Relaxed surfaces of MnCoC (P21/c)

Miller indices refer to the conventional cell with roughly a = 5.2 Å, b = 4.6 Å, c = 5.3 Å, beta = 114.2°. A slab's termination, or an adsorbate's site, needn't be the most stable one. Unless it was free, the lattice is the bulk crystal's, which may come from another functional.

A (100) slab (12 C, 12 Co and 12 Mn atoms, net moment 45.7 μB), relaxed in r2SCAN:
36
Lattice="4.732 0 0 0 5.2199 0 0 0 27.3571" pbc="T T F"
Co 1.542 1.358 7.416
Co 0.824 3.967 7.416
C 4.676 2.308 7.603
C 2.422 4.918 7.603
Mn 3.941 0.649 8.304
Mn 3.157 3.259 8.304
Mn 0.786 2.475 9.535
Mn 1.58 5.085 9.535
C 4.651 0.804 10.159
C 2.447 3.414 10.159
Co 3.169 1.777 10.749
Co 3.929 4.387 10.749
Co 0.763 0.857 11.888
Co 1.603 3.467 11.888
C 2.291 1.796 12.44
C 0.075 4.406 12.44
Mn 3.124 0.112 13.055
Mn 3.974 2.722 13.055
Mn 1.608 1.973 14.302
Mn 0.758 4.583 14.302
C 2.441 0.29 14.917
C 4.657 2.9 14.917
Co 3.969 1.228 15.469
Co 3.129 3.838 15.469
Co 1.563 0.308 16.608
Co 0.803 2.918 16.608
C 0.081 1.282 17.199
C 2.285 3.892 17.199
Mn 3.152 2.221 17.822
Mn 3.946 4.831 17.822
Mn 0.791 1.436 19.053
Mn 1.575 4.046 19.053
C 2.31 2.388 19.754
C 0.056 4.998 19.754
Co 3.19 0.728 19.941
Co 3.908 3.338 19.941

A (001) slab (12 C, 12 Co and 12 Mn atoms, net moment 45.9 μB), relaxed in r2SCAN:
36
Lattice="4.732 0 0 0 5.1837 0 0 0 27.5358" pbc="T T F"
Mn 3.951 2.723 7.273
Co 3.103 0.17 7.536
C 2.212 1.832 7.696
C 0.018 4.48 7.685
Co 0.743 0.846 8.405
Mn 1.585 3.522 8.392
Mn 3.117 1.656 9.595
Co 4.021 4.309 9.589
C 0.093 0.743 10.182
C 2.448 3.422 10.182
Mn 0.766 2.501 10.772
Co 1.594 5 10.831
Co 3.163 3.28 11.93
Mn 3.984 0.604 11.977
C 4.686 2.376 12.558
C 2.288 4.868 12.563
Mn 1.612 1.44 13.177
Co 0.783 3.949 13.247
Co 3.948 2.218 14.289
Mn 3.12 4.728 14.359
C 2.444 1.3 14.973
C 0.046 3.791 14.978
Mn 0.748 0.379 15.559
Co 1.569 2.887 15.606
Co 3.138 1.168 16.705
Mn 3.966 3.667 16.764
C 4.639 0.241 17.354
C 2.284 2.745 17.353
Co 0.711 1.859 17.947
Mn 1.615 4.511 17.941
Co 3.989 0.138 19.131
Mn 3.147 2.645 19.144
C 2.52 4.336 19.84
C 4.714 1.688 19.851
Co 1.629 0.813 20
Mn 0.781 3.444 20.263

A (11-1) slab (16 C, 16 Co and 16 Mn atoms, net moment 62.3 μB), relaxed in r2SCAN:
48
Lattice="5.6874 0 0 -2.8106 6.4314 0 0 0 26.5685" pbc="T T F"
Mn 2.813 0.191 7.029
Co -0.001 0.108 7.307
Mn -1.441 4.504 8.27
C 2.838 3.174 8.372
Co 1.438 4.449 8.381
C 1.457 6.341 8.418
C 1.395 0.108 8.475
C 0.043 3.251 8.5
Mn 4.32 1.933 8.707
Co 1.42 1.998 8.723
Mn 0.037 6.256 9.783
Co 2.863 6.318 9.763
Co -0.018 3.618 10.435
Mn 2.842 3.647 10.369
Mn 1.384 1.578 11.348
Co 4.241 1.528 11.439
C -0.046 0.236 11.618
C 2.844 0.29 11.743
C -1.397 3.391 11.692
C 1.399 3.553 11.705
Co 1.432 5.42 11.892
Mn -1.398 5.379 11.986
Mn 2.851 3.276 13.028
Co 0.02 3.352 12.986
Mn -0.04 0.737 13.541
Co 2.79 0.662 13.583
Mn 1.398 5.066 14.582
Co -1.432 5.024 14.677
C -0.033 3.723 14.826
C 1.412 0.461 14.864
C 4.208 0.623 14.876
C 2.856 3.777 14.951
Co 4.257 2.485 15.13
Mn 1.426 2.435 15.22
Co 2.828 0.396 16.134
Mn -0.031 0.367 16.199
Co 2.824 4.127 16.806
Mn -0.037 4.189 16.785
Co 1.391 2.016 17.845
Mn 4.178 2.08 17.862
C 2.768 0.762 18.069
C 1.416 3.905 18.093
C -0.028 0.84 18.196
C -1.457 4.104 18.15
Co -1.438 5.996 18.187
Mn 1.441 5.941 18.299
Co 2.811 3.905 19.261
Mn -0.003 3.822 19.539

A (31-1) slab (28 C, 28 Co and 28 Mn atoms, net moment 109 μB), relaxed in r2SCAN:
84
Lattice="7.0455 0 0 -3.0114 10.278 0 0 0 26.211" pbc="T T F"
Mn 5.905 1.21 7.181
C 5.214 3.074 7.293
C 1.753 3.043 7.436
Co -0.02 3.588 7.439
Mn 3.478 2.39 7.798
Co 4.611 4.729 7.966
Mn 1.168 1.687 8.745
Mn 2.153 4.384 8.77
C 1.461 6.169 8.904
C 5.023 6.291 8.886
Co 4.039 9.389 8.931
C 2.962 0.994 9.019
Co 3.238 6.827 8.992
C 6.411 0.865 9.06
Mn -0.312 5.421 9.25
Co 4.636 0.336 9.398
Mn 5.73 2.77 9.362
Co 0.851 7.847 9.458
Co -0.62 10.03 10.302
Mn 4.339 4.903 10.412
Mn -1.641 7.486 10.356
Co 3.238 2.327 10.454
C 1.085 9.286 10.621
C 2.525 4.062 10.679
C -0.884 4.191 10.745
C -2.309 9.296 10.655
Co -0.074 0.73 10.899
Mn 2.885 8.478 10.928
Co 0.797 3.379 10.987
Mn 1.847 5.921 10.956
Mn 4.529 0.327 12.016
Co 5.546 2.853 11.99
Co -0.59 5.466 12.071
Mn 0.485 8.027 12.068
C 0.197 2.054 12.223
C 3.831 2.153 12.267
C -1.324 7.185 12.3
C 2.289 7.282 12.394
Mn 2.008 1.315 12.511
Co 3.049 3.849 12.508
Co 3.998 6.514 12.639
Mn -2.013 9.005 12.599
Mn 0.635 3.434 13.612
Co 1.669 5.925 13.572
Mn 6.67 0.846 13.7
Co 2.618 8.59 13.703
C 3.378 5.157 13.817
C 4.847 0.008 13.944
C -0.055 5.254 13.911
C 1.436 0.107 13.988
Mn 5.182 4.412 14.143
Co -0.788 6.973 14.14
Mn 4.149 1.834 14.195
Co 0.121 9.586 14.221
Co -2.176 9.06 15.224
Co 1.707 1.431 15.312
Mn 2.782 3.961 15.283
Mn 3.82 6.518 15.255
C -0.495 8.248 15.466
C 3.143 8.377 15.532
C 0.931 3.143 15.556
C 4.582 3.153 15.59
Mn 1.328 7.536 15.799
Co 2.429 10.112 15.757
Co 6.287 2.409 15.909
Mn 0.263 4.953 15.855
Co 4.043 1.825 16.813
Co 4.816 4.592 16.753
Mn -0.063 9.669 16.849
Mn -1.066 7.018 16.961
C 5.716 1.167 17.192
C 2.268 1.296 17.151
Co 2.429 5.612 17.219
Co 1.628 3.05 17.28
C 0.644 6.148 17.325
C 4.206 6.27 17.307
Mn 3.514 8.055 17.441
Mn 0.465 0.474 17.466
Co 1.056 7.71 18.245
Mn 2.189 10.049 18.413
Co -1.359 8.851 18.772
C 3.914 9.396 18.775
C 0.453 9.365 18.918
Mn 2.773 0.951 19.03
